Relaxed structures: Ag2MnSnS4

In Ag2MnSnS4, every Mn atom was replaced by Co or Ni. Each began in the structure of Ag2MnSnS4, and the atoms and the lattice relaxed within its symmetry.

Ag2MnSnS4 (I-4), spin-polarized, relaxed in HSE06:
{"group": "I-4", "cell": {"a": 5.85, "c": 11.226}, "sites": [["Ag", "2a", 0, 0, 0], ["Ag", "2c", 0, 0.5, 0.25], ["Mn", "2b", 0, 0, 0.5], ["S", "8g", 0.2271, 0.2536, 0.6253], ["Sn", "2d", 0, 0.5, 0.75]]}

Ag2CoSnS4 (I-4), spin-polarized, relaxed in HSE06:
{"group": "I-4", "cell": {"a": 5.813, "c": 10.924}, "sites": [["Ag", "2a", 0, 0, 0], ["Ag", "2c", 0, 0.5, 0.25], ["Co", "2b", 0, 0, 0.5], ["S", "8g", 0.2203, 0.2449, 0.6212], ["Sn", "2d", 0, 0.5, 0.75]]}

Ag2NiSnS4 (I-4), spin-polarized, relaxed in r2SCAN (doubtful: the run may have ended in a false, metastable or unconverged electronic or spin state):
{"group": "I-4", "cell": {"a": 5.781, "c": 10.58}, "sites": [["Ag", "2a", 0, 0, 0], ["Ag", "2c", 0, 0.5, 0.25], ["Ni", "2b", 0, 0, 0.5], ["S", "8g", 0.2205, 0.237, 0.616], ["Sn", "2d", 0, 0.5, 0.75]]}
